Relaxed surfaces of Ba4Bi2O (I4/mmm)

Miller indices refer to the conventional cell with roughly a = 5.3 Å, c = 18.2 Å. A slab's termination, or an adsorbate's site, needn't be the most stable one. Unless it was free, the lattice is the bulk crystal's, which may come from another functional.

A (001) slab (8 Ba, 4 Bi and 2 O atoms), relaxed in r2SCAN with the first 4 atoms held:
14
Lattice="5.3145 0 0 0 5.3145 0 0 0 31.4321" pbc="T T F"
Bi 2.657 2.657 13.636
Ba 0 0 14.22
Ba 2.657 2.657 17.212
Bi 0 0 17.796
Ba 0 0 7.929
Bi 2.657 2.657 8.402
O 0 0 10.545
Ba 2.657 0 10.894
Ba 0 2.657 10.894
Ba 2.657 0 20.538
Ba 0 2.657 20.538
O 2.657 2.657 20.887
Bi 0 0 23.03
Ba 2.657 2.657 23.503

A (110) slab (32 Ba, 16 Bi and 8 O atoms), relaxed in r2SCAN with the first 24 atoms held:
56
Lattice="10.042 0 0 -4.417 13.9394 0 0 0 30.8316" pbc="T T F"
O 0 0 13.537
Ba 7.112 1.182 13.537
Bi 3.795 2.521 13.537
Bi -0.983 4.449 13.537
Ba 5.743 5.787 13.537
O 2.813 6.97 13.537
Ba -0.118 8.152 13.537
Bi 6.608 9.491 13.537
Bi 1.83 11.419 13.537
Ba -1.487 12.757 13.537
Ba 0.703 1.742 15.416
Ba 2.109 5.227 15.416
Ba 3.516 8.712 15.416
Ba 4.922 12.197 15.416
Bi 7.653 0.964 17.295
Ba 4.337 2.302 17.295
O 1.406 3.485 17.295
Ba 8.518 4.667 17.295
Bi 5.201 6.006 17.295
Bi 0.424 7.934 17.295
Ba -2.893 9.272 17.295
O 4.219 10.455 17.295
Ba 1.289 11.637 17.295
Bi -2.028 12.975 17.295
Ba 2.227 5.262 8.151
Ba 5.039 12.232 8.151
Bi 7.566 0.795 9.792
O 1.907 3.552 9.773
Bi 5.193 5.909 9.83
Bi 0.336 7.765 9.792
O 4.72 10.521 9.773
Bi -2.037 12.879 9.83
Ba 4.242 2.266 9.977
Ba 8.32 4.644 10.018
Ba 7.055 9.235 9.977
Ba 1.091 11.614 10.018
Ba 0.695 1.712 11.3
Ba 3.508 8.681 11.3
Ba 2.112 5.224 11.808
Ba 4.924 12.194 11.808
Ba 0.705 1.739 19.023
Ba 3.518 8.709 19.023
Ba 2.102 5.196 19.531
Ba 4.914 12.166 19.531
Ba 6.914 1.159 20.814
Ba -0.315 8.129 20.814
Ba 5.649 5.751 20.854
Ba -1.581 12.72 20.854
Bi 3.787 2.424 21.002
Bi -1.07 4.28 21.04
Bi 6.599 9.394 21.002
Bi 1.743 11.25 21.04
O 0.501 0.067 21.058
O 3.313 7.037 21.058
Ba 0.821 1.778 22.681
Ba 3.633 8.747 22.681

A (101) slab (12 Ba, 6 Bi and 3 O atoms), relaxed in r2SCAN with the first 10 atoms held:
21
Lattice="5.3145 0 0 -2.6572 9.6841 0 0 0 30.2644" pbc="T T F"
Ba 2.657 5.187 12.143
Ba 0 8.226 13.01
O 2.657 8.226 13.01
Ba 0 1.58 13.878
Bi 0 5.02 14.859
Ba 2.657 7.497 15.566
Bi 2.657 0.29 16.273
Ba 2.657 3.729 17.254
Ba 0 6.768 18.121
O 2.657 6.768 18.121
Ba 0 9.62 7.937
O 0 0.597 8.199
Ba 0 2.886 9.141
Bi 0 6.485 9.781
Ba 2.657 8.764 10.387
Bi 2.657 1.711 11.165
Ba 0 0.162 18.839
Bi 0 3.642 20.07
Ba 2.657 6.342 20.762
Bi 0 8.646 21.088
Ba 2.657 2.156 21.835

A (103) slab (32 Ba, 16 Bi and 8 O atoms), relaxed in r2SCAN with the first 22 atoms held:
56
Lattice="10.6289 0 0 -2.6572 12.2584 0 0 0 31.949" pbc="T T F"
Bi 2.657 0.229 13.612
Bi 7.972 0.229 13.612
Ba 0 8.802 13.956
O 2.657 8.802 13.956
Ba 5.314 8.802 13.956
O 7.972 8.802 13.956
Bi 0 5.117 14.299
Bi 5.314 5.117 14.299
Ba 2.657 2.946 15.938
Ba 7.972 2.946 15.938
Ba 2.657 7.074 15.975
Ba 7.972 7.074 15.975
Ba 2.657 11.203 16.011
Ba 7.972 11.203 16.011
Bi 0 9.031 17.65
Bi 5.314 9.031 17.65
Ba 0 5.346 17.993
O 2.657 5.346 17.993
Ba 5.314 5.346 17.993
O 7.972 5.346 17.993
Bi 0 1.661 18.337
Bi 5.314 1.661 18.337
Ba 0 1.778 8.167
Ba 5.32 5.579 8.523
Ba -0.005 5.942 8.484
Bi 2.549 3.718 9.441
Bi 8.081 3.716 9.455
Ba 2.956 0.083 9.901
Ba 7.665 0.067 9.854
O -0.01 0.46 10.077
Bi 5.309 8.488 10.304
Bi 0.004 8.634 10.371
O 5.325 0.291 10.456
Ba 7.948 10.542 11.702
Ba 2.682 10.386 11.922
Ba 5.33 2.309 12.023
Ba 2.651 6.381 12.021
Ba 7.977 6.475 12.041
Ba -0.011 2.278 12.051
Ba 2.652 7.674 19.908
Ba 7.978 7.768 19.928
Ba 5.299 11.84 19.926
Ba 0.011 11.871 19.898
Ba 7.946 3.763 20.027
Ba 2.681 3.607 20.247
O 7.961 1.6 21.494
Bi -0.004 5.515 21.578
Bi 5.32 5.661 21.645
O 2.667 1.431 21.872
Ba -0.299 1.808 22.048
Ba 5.621 1.824 22.095
Bi 2.548 10.432 22.494
Bi 8.08 10.431 22.508
Ba 5.308 8.57 23.426
Ba 0.005 8.206 23.465
Ba 2.657 0.113 23.782

A (213) slab (40 Ba, 20 Bi and 10 O atoms), relaxed in r2SCAN with the first 24 atoms held:
70
Lattice="11.8835 0 0 -2.3767 19.9429 0 0 0 26.898" pbc="T T F"
Bi 10.695 3.68 11.418
Bi 9.507 13.652 11.418
Ba 4.753 1.275 12.339
Ba 2.377 4.65 12.319
Ba 3.565 11.246 12.339
Ba 1.188 14.622 12.319
Ba 5.942 7.87 12.359
Ba 4.753 17.842 12.359
Bi 9.507 8.84 13.26
Bi 8.318 18.812 13.26
O 2.377 1.699 13.449
Ba 8.318 1.699 13.449
O 1.188 11.671 13.449
Ba 7.13 11.671 13.449
Bi 5.942 4.53 13.638
Bi 4.753 14.502 13.638
Ba 9.507 5.5 14.539
Ba 8.318 15.472 14.539
Ba 0 2.124 14.559
Ba 1.188 8.72 14.579
Ba -1.188 12.096 14.559
Ba 0 18.691 14.579
Bi 4.753 9.69 15.48
Bi 3.565 19.662 15.48
Ba -0.459 19.829 7.897
Ba 2.812 16.01 8.226
Ba 3.789 6.017 8.402
Bi 6.923 7.227 8.916
Bi 5.936 17.233 8.942
Ba 6.061 0.091 9.061
Ba 4.643 10.075 9.085
Bi 3.663 2.707 9.158
O -2.232 19.533 9.303
Bi 2.659 12.968 9.367
O 10.524 9.491 9.611
Ba 8.395 10.402 9.755
Ba 9.706 0.418 9.958
Ba 10.619 7.189 10.135
Ba 9.383 17.088 10.255
Ba 7.194 3.97 10.378
Ba 6.004 13.838 10.382
Bi 1.204 18 10.704
Ba 0.133 10.889 10.853
O 7.188 0.994 11.018
Bi 2.451 7.983 11.016
O 5.903 11.079 11.013
Ba 1.202 1.006 11.301
Ba 2.363 12.364 15.597
O 9.545 2.292 15.885
Bi 1.114 5.388 15.882
O 8.26 12.377 15.88
Ba 3.432 2.481 16.045
Bi -0.015 15.313 16.194
Ba 8.255 9.401 16.52
Ba 7.067 19.475 16.516
Ba 3.689 16.226 16.643
Ba 4.829 6.182 16.763
Ba 5.743 12.952 16.94
Ba 7.054 2.968 17.143
O 4.924 3.879 17.287
Bi 0.906 0.403 17.531
O 3.421 13.78 17.595
Bi -0.098 10.664 17.74
Ba 10.805 3.295 17.813
Ba 9.388 13.279 17.837
Bi 8.525 6.143 17.982
Bi 7.136 16.08 17.956
Ba -0.224 7.353 18.496
Ba -1.624 17.303 18.672
Ba 1.647 13.484 19.001

A (101) slab (24 Ba, 12 Bi and 6 O atoms), relaxed in r2SCAN with the first 22 atoms held:
42
Lattice="5.3145 0 0 0 19.3681 0 0 0 31.1314" pbc="T T F"
Ba 2.657 5.187 12.143
Ba 0 14.871 12.143
Ba 0 8.226 13.01
O 2.657 8.226 13.01
O 0 17.91 13.01
Ba 2.657 17.91 13.01
Ba 0 1.58 13.878
Ba 2.657 11.264 13.878
Bi 0 5.02 14.859
Bi 2.657 14.704 14.859
Ba 2.657 7.497 15.566
Ba 0 17.181 15.566
Bi 2.657 0.29 16.273
Bi 0 9.974 16.273
Ba 2.657 3.729 17.254
Ba 0 13.413 17.254
Ba 0 6.768 18.121
O 2.657 6.768 18.121
O 0 16.452 18.121
Ba 2.657 16.452 18.121
Ba 0 0.122 18.988
Ba 2.657 9.806 18.988
Ba 2.657 19.324 7.903
O 0 0.569 8.181
Ba 0 2.901 9.139
Ba 2.657 12.879 9.27
Bi 2.657 16.185 9.763
Bi 0 6.358 9.998
Ba 2.657 8.64 10.327
Ba 0 18.491 10.388
Bi 0 11.423 11.032
Bi 2.657 1.662 11.136
Bi 0 3.647 19.996
Bi 2.657 13.255 20.1
Ba 2.657 6.186 20.743
Ba 0 16.037 20.805
Bi 2.657 18.32 21.134
Bi 0 8.493 21.368
Ba 0 11.798 21.862
Ba 2.657 2.409 21.992
O 2.657 4.74 22.95
Ba 0 5.353 23.229

A (112) slab (32 Ba, 16 Bi and 8 O atoms), relaxed in r2SCAN with the first 26 atoms held:
56
Lattice="10.042 0 0 0 15.0316 0 0 0 29.7394" pbc="T T F"
Bi 0.983 0 12.349
Bi 0.983 7.516 12.349
Ba 1.524 3.758 12.567
Ba 1.524 11.274 12.567
Ba 7.933 1.879 13.127
Ba 7.933 5.637 13.127
Ba 7.933 9.395 13.127
Ba 7.933 13.153 13.127
Ba 4.299 0 13.687
Ba 4.299 7.516 13.687
Bi 4.841 3.758 13.906
Bi 4.841 11.274 13.906
O 7.229 0 14.87
O 7.229 7.516 14.87
Bi 9.618 3.758 15.834
Bi 9.618 11.274 15.834
Ba 0.118 0 16.052
Ba 0.118 7.516 16.052
Ba 6.526 1.879 16.612
Ba 6.526 5.637 16.612
Ba 6.526 9.395 16.612
Ba 6.526 13.153 16.612
Ba 2.893 3.758 17.172
Ba 2.893 11.274 17.172
Bi 3.434 0 17.391
Bi 3.434 7.516 17.391
O 0.538 0 8.543
Ba 2.869 0 9.036
Bi 2.337 3.975 9.074
Bi 2.337 11.057 9.074
Ba 9.434 1.872 9.342
Ba 3.161 7.516 9.328
Ba 9.434 13.16 9.342
Ba 9.329 5.552 9.728
Ba 9.329 9.48 9.728
Ba 5.562 3.664 10.426
Bi 6.377 7.516 10.44
Ba 5.562 11.367 10.426
Bi 6.304 0 10.462
O 8.483 3.857 11.221
O 8.483 11.174 11.221
O 5.976 3.658 18.518
O 5.976 11.373 18.518
Bi 8.082 0 19.3
Ba 8.897 3.851 19.313
Bi 8.155 7.516 19.277
Ba 8.897 11.18 19.313
Ba 5.13 1.964 20.012
Ba 5.13 13.068 20.012
Ba 1.256 0 20.411
Ba 5.025 5.644 20.398
Ba 5.025 9.388 20.398
Bi 2.08 3.541 20.665
Ba 1.548 7.516 20.703
Bi 2.08 11.491 20.665
O 3.879 7.516 21.196

A (316) slab (56 Ba, 28 Bi and 14 O atoms), relaxed in r2SCAN with the first 32 atoms held:
98
Lattice="14.6225 0 0 6.0667 24.3416 0 0 0 26.1452" pbc="T T F"
Ba 13.174 4.422 11.595
Ba 7.379 10.507 11.595
Ba 16.207 16.593 11.595
Ba 10.413 22.678 11.595
Bi 12.982 0.758 12.082
Bi 16.015 12.929 12.082
O 2.897 0.438 12.334
Ba 2.012 6.557 12.307
O 5.931 12.609 12.334
Ba 5.046 18.728 12.307
Ba 6.816 6.49 12.36
Ba 9.849 18.661 12.36
Bi 7.435 0.118 12.585
Bi 10.468 12.289 12.585
Ba 1.449 2.54 13.073
Ba 10.277 8.625 13.073
Ba 4.482 14.71 13.073
Ba 13.31 20.796 13.073
Bi 10.085 4.961 13.56
Bi 13.118 17.132 13.56
O 14.622 4.641 13.812
Ba 3.918 10.693 13.838
Ba 13.738 10.76 13.785
O 17.656 16.812 13.812
Ba 6.952 22.864 13.838
Ba 16.771 22.931 13.785
Bi 4.538 4.321 14.063
Bi 7.571 16.492 14.063
Ba 4.346 0.657 14.55
Ba 13.174 6.743 14.55
Ba 7.379 12.828 14.55
Ba 16.207 18.913 14.55
Bi 10.972 23.994 8.318
Ba 4.029 5.793 8.376
Bi 7.823 11.844 8.362
Ba 16.081 14.851 8.437
Ba 7.073 17.972 8.434
O 13.966 0.065 8.543
Ba 13.191 2.304 8.534
Ba 7.347 8.416 8.609
Ba 10.405 20.603 8.571
Bi 7.174 4.818 9.249
Bi 10.273 16.961 9.184
Bi 4.568 16.014 9.635
Ba 19.016 22.545 9.607
Ba 1.597 0.212 9.671
Ba 10.695 10.375 9.653
O 14.548 16.03 9.661
Ba 13.802 22.528 9.656
Bi 1.655 3.921 9.771
O 11.443 3.858 9.792
Ba 10.38 6.095 9.794
Ba 13.408 18.405 9.886
Ba 15.793 10.108 9.973
Ba 4.806 12.479 10.008
O 9.073 8.605 10.536
Bi 4.299 8.726 10.535
O 12.159 20.725 10.5
Bi 7.411 20.816 10.543
Ba 4.989 2.239 10.692
Ba 8.152 14.54 10.741
Ba 12.702 14.748 10.949
Ba 9.727 2.501 10.961
Bi 13.309 8.148 11.13
Bi 16.369 20.316 11.121
Bi 7.244 9.102 15.015
Bi 10.25 21.276 15.025
Ba 7.851 2.503 15.196
Ba 10.826 14.749 15.185
Ba 12.401 2.71 15.404
Ba 15.564 15.011 15.453
Bi 16.254 8.524 15.61
O 11.48 8.646 15.609
Bi 19.209 20.776 15.602
O 14.461 20.867 15.645
Ba 15.747 4.771 16.138
Ba 4.76 7.143 16.172
Ba 13.212 23.187 16.259
Ba 10.173 11.156 16.351
Bi 4.276 13.329 16.374
O 9.11 13.393 16.353
Bi 1.363 1.236 16.51
O 6.005 1.221 16.484
Ba 9.858 6.875 16.493
Ba 4.334 17.038 16.475
Ba 7.604 19.047 16.538
Ba 12.818 19.064 16.489
Bi 13.379 12.432 16.896
Bi 10.28 0.29 16.961
Ba 13.206 8.834 17.536
Ba 7.362 14.946 17.611
O 6.587 17.185 17.603
Ba 16.215 20.989 17.574
Ba 4.472 2.399 17.708
Ba 19.547 23.62 17.711
Bi 12.73 5.407 17.783
Ba 16.524 11.457 17.769
Bi 15.648 17.598 17.827

A (103) slab (32 Ba, 16 Bi and 8 O atoms), relaxed in r2SCAN with the first 22 atoms held:
56
Lattice="10.6289 0 0 -2.6572 12.2584 0 0 0 32.0215" pbc="T T F"
Bi 0 2.119 13.649
Bi 5.314 2.119 13.649
O 0 10.693 13.992
Ba 2.657 10.693 13.992
O 5.314 10.693 13.992
Ba 7.972 10.693 13.992
Bi 2.657 7.008 14.336
Bi 7.972 7.008 14.336
Ba 2.657 0.835 16.047
Ba 7.972 0.835 16.047
Ba 0 4.836 15.975
Ba 5.314 4.836 15.975
Ba 0 8.965 16.011
Ba 5.314 8.965 16.011
Bi 2.657 10.922 17.686
Bi 7.972 10.922 17.686
O 0 7.237 18.029
Ba 2.657 7.237 18.029
O 5.314 7.237 18.029
Ba 7.972 7.237 18.029
Bi 2.657 3.552 18.373
Bi 7.972 3.552 18.373
Ba 7.991 4.171 8.342
Ba -0.081 11.346 8.425
Ba 2.763 7.249 8.548
O 2.68 1.138 9.626
Bi 0.157 5.457 9.727
Bi 5.234 5.405 9.833
Ba 0.161 1.936 9.909
Ba 5.15 1.91 9.868
O 7.996 2.4 10.027
Bi 2.637 10.317 10.294
Bi 7.967 10.479 10.41
Ba 7.967 0.122 11.757
Ba -0.14 8.212 11.928
Ba 5.468 8.273 11.917
Ba 2.65 0.121 12.095
Ba 7.974 4.154 12.109
Ba 2.661 4.392 12.193
Ba 5.31 1.279 19.829
Ba -0.003 1.517 19.912
Ba 5.321 5.55 19.926
Ba -0.154 9.657 20.104
Ba 5.454 9.717 20.093
Ba 0.004 5.549 20.265
Bi 7.976 7.45 21.611
Bi 2.678 7.612 21.727
O -0.024 3.271 21.995
Ba 7.811 3.735 22.112
Bi 2.738 0.266 22.189
Ba 2.821 3.761 22.153
Bi 7.815 0.214 22.294
O 5.292 4.533 22.395
Ba 2.552 10.681 23.473
Ba 5.395 6.584 23.597
Ba -0.02 1.5 23.679

A (312) slab (28 Ba, 14 Bi and 7 O atoms), relaxed in r2SCAN with the first 18 atoms held:
49
Lattice="10.042 0 0 4.417 15.8365 0 0 0 26.9196" pbc="T T F"
Bi 6.806 14.902 11.665
Ba 10.16 7.176 11.769
Ba 7.933 3.709 12.035
Ba 5.12 11.628 12.035
Ba 5.705 0.243 12.3
Bi 3.434 8.354 12.404
O 8.636 1.284 12.862
Bi 8.212 10.051 13.319
Ba 1.524 2.325 13.423
Ba 6.526 6.777 13.689
Ba 13.756 14.695 13.689
Ba 11.529 11.229 13.954
Bi 4.841 3.503 14.058
O 4.417 12.27 14.515
Bi 9.618 5.2 14.973
Ba 7.347 13.31 15.077
Ba 7.933 1.926 15.342
Ba 5.12 9.844 15.342
O 5.184 15.666 8.41
Bi 9.554 8.911 8.629
Ba 5.065 13.325 8.562
Ba 2.705 1.231 8.706
Ba 8.272 5.455 8.788
Bi 6.068 2.477 9.331
Ba 12.824 10.033 9.348
O 5.158 10.848 9.631
Ba 9.136 0.724 10.017
Ba 6.547 8.686 10.183
Bi 11.017 3.927 10.272
Ba 8.965 11.967 10.339
Ba 4.217 5.002 10.843
Bi 12.103 13.229 10.886
O 7.343 6.242 11.156
Ba 2.816 6.363 15.556
Bi 10.684 14.612 16.285
O 6.045 7.457 16.438
Ba 8.621 8.469 16.506
Bi 0.846 0.321 16.732
Ba 3.902 12.823 17.03
Ba 3.989 1.654 17.067
Ba 6.506 4.909 17.143
Bi 12.029 9.682 17.21
O 7.944 2.758 17.9
Ba 10.357 3.712 18.031
Bi 6.805 11.142 18.163
Ba 9.946 12.052 18.621
Ba 4.799 8.132 18.67
Ba 8.025 0.671 18.846
Bi 3.556 4.73 18.82

A (215) slab (48 Ba, 24 Bi and 12 O atoms), relaxed in r2SCAN with the first 30 atoms held:
84
Lattice="12.5431 0 0 -1.2845 20.9312 0 0 0 27.8216" pbc="T T F"
Ba 5.066 5.371 11.907
Ba 10.696 15.837 11.907
Bi 7.542 2.69 12.525
Bi 0.628 13.156 12.525
Ba 1.032 4.843 12.605
Ba 6.661 15.308 12.605
Ba 3.941 1.929 12.909
O 6.755 7.161 12.909
Ba 9.57 12.394 12.909
O -0.159 17.627 12.909
Ba -0.064 9.48 13.213
Ba 5.565 19.946 13.213
Bi 0.339 1.167 13.293
Bi 5.969 11.632 13.293
Ba 8.444 8.952 13.911
Ba 1.53 19.417 13.911
Bi 10.919 6.271 14.529
Bi 4.006 16.736 14.529
Ba 4.409 8.423 14.609
Ba 10.038 18.889 14.609
O 4.503 0.276 14.913
Ba 7.318 5.509 14.913
O 10.133 10.742 14.913
Ba 0.404 15.975 14.913
Ba 10.227 2.595 15.217
Ba 3.313 13.061 15.217
Bi 3.717 4.748 15.296
Bi 9.346 15.213 15.296
Ba 6.192 2.067 15.914
Ba -0.722 12.532 15.914
Ba 10.154 19.39 7.798
Bi 6.501 5.584 8.616
Bi -0.592 16.436 8.559
Ba 3.078 5.295 8.844
Ba 8.549 15.597 8.89
Ba 5.249 18.253 8.95
Ba -0.226 7.797 9.058
O 12.262 0.041 9.251
Bi 12.029 4.432 9.392
Bi 5.063 14.908 9.408
Ba 5.789 2.375 9.519
Ba 7.273 12.087 9.489
Ba 11.437 12.92 9.514
O 5.471 10.679 9.567
Ba 1.641 1.708 9.663
O 3.625 3.39 10.498
Ba 6.197 8.576 10.506
O 9.372 13.926 10.55
Bi 9.916 9.667 10.556
Ba 3.578 11.61 10.631
Bi 2.947 20.086 10.578
Ba 10.495 1.307 10.692
Bi 8.189 18.546 10.914
Ba -0.518 19.184 10.903
Ba 9.074 5.739 11.04
Ba 2.234 16.189 11.126
Bi 2.529 7.966 11.274
Bi 7.445 20.403 16.548
Ba 7.74 12.18 16.695
Ba 2.184 1.699 16.781
Ba 10.492 9.185 16.918
Bi 1.785 9.823 16.908
Ba 0.764 6.131 17.129
Bi 7.027 8.283 17.244
Ba 6.396 16.759 17.191
O 7.633 4.048 17.323
O 0.602 14.442 17.272
Bi 0.058 18.701 17.265
Ba 3.777 19.793 17.316
Ba 9.617 5.73 18.159
Ba 5.47 5.062 18.303
Ba 11.08 15.448 18.308
Ba 2.701 16.282 18.333
O 4.503 17.69 18.255
Bi 11.773 3.006 18.429
Bi 4.911 13.461 18.414
O 11.54 7.397 18.571
Ba 10.201 20.572 18.764
Ba 4.725 10.115 18.871
Ba 1.425 12.772 18.932
Ba 8.181 2.143 18.978
Bi 4.757 1.853 19.206
Bi 10.567 11.933 19.263
Ba -0.18 8.979 20.024

A (312) slab (56 Ba, 28 Bi and 14 O atoms), relaxed in r2SCAN with the first 40 atoms held:
98
Lattice="16.4409 0 0 -5.3957 19.3457 0 0 0 27.377" pbc="T T F"
Bi 13.484 7.121 11.665
Bi 10.786 16.793 11.665
Ba 6.943 1.814 11.769
Ba 4.246 11.487 11.769
Ba 3.006 3.028 12.035
Ba 9.878 7.865 12.035
Ba 0.308 12.701 12.035
Ba 7.18 17.538 12.035
Ba -0.931 4.242 12.3
Ba -3.629 13.915 12.3
Bi 6.271 8.609 12.404
Bi 3.574 18.282 12.404
O 0.859 1.7 12.862
O -1.839 11.372 12.862
Bi 9.19 4.463 13.319
Bi 6.492 14.136 13.319
Ba -0.049 8.829 13.423
Ba -2.747 18.502 13.423
Ba 15.152 0.371 13.689
Ba 5.583 5.207 13.689
Ba 12.455 10.043 13.689
Ba 2.885 14.88 13.689
Ba 11.215 1.585 13.954
Ba 8.517 11.257 13.954
Bi 1.977 5.951 14.058
Bi -0.721 15.624 14.058
O 10.307 8.715 14.515
O 7.609 18.387 14.515
Bi 4.895 1.805 14.973
Bi 2.197 11.478 14.973
Ba 12.097 6.172 15.077
Ba 9.399 15.844 15.077
Ba 1.288 2.549 15.342
Ba 8.16 7.386 15.342
Ba -1.409 12.222 15.342
Ba 5.462 17.059 15.342
Ba 4.223 8.6 15.608
Ba 1.525 18.273 15.608
Bi 14.123 3.293 15.712
Bi 11.425 12.966 15.712
O 11.099 18.528 8.386
Bi 8.416 2.881 8.606
Ba 11.183 8.283 8.643
Bi 5.774 12.56 8.566
Ba 8.803 17.985 8.57
Ba 4.77 3.196 8.708
Ba -3.495 17.037 8.713
Ba 2.106 12.788 8.772
Ba -0.522 7.079 8.92
Bi 1.36 4.422 9.234
Ba 7.558 9.735 9.34
Bi -1.366 14.074 9.291
Ba 5.002 19.318 9.329
O 9.179 7.634 9.487
O 6.422 17.27 9.623
Ba 0.438 1.017 10.012
Bi 4.042 0.154 10.228
Ba 7.411 5.688 10.212
Bi 1.284 9.683 10.193
Ba 4.735 15.346 10.209
Ba -2.206 10.804 10.349
Ba 11.213 4.161 10.356
Ba 8.556 13.892 10.374
Bi 10.642 11.139 10.659
Bi 13.317 1.542 10.805
Ba 3.408 6.818 10.873
Ba 0.501 16.654 10.855
O 5.145 4.531 11.012
O 2.622 13.791 11.11
O 3.149 15.969 16.267
O 6.021 5.883 16.365
Ba 7.758 3.596 16.504
Ba 5.27 13.106 16.522
Bi -2.151 8.872 16.572
Bi -4.871 18.621 16.718
Ba -0.047 6.253 17.021
Ba -2.786 15.868 17.003
Ba 7.976 18.956 17.028
Bi 7.124 10.26 17.149
Bi 9.883 0.731 17.184
Ba 3.755 4.726 17.165
Ba 1.036 14.414 17.168
Ba 10.728 9.397 17.365
O -0.651 12.49 17.754
O 1.987 2.78 17.89
Ba 3.608 0.679 18.037
Ba 0.769 10.442 18.049
Bi 9.806 5.992 18.143
Bi 7.136 15.685 18.086
Ba 11.689 3.335 18.457
Ba 3.665 16.972 18.605
Ba -0.017 2.131 18.734
Ba 6.397 7.218 18.669
Ba 9.266 12.722 18.664
Bi 2.751 7.533 18.771
Ba -3.032 11.775 18.807
Bi -0.004 17.199 18.811
O 11.113 11.232 18.991
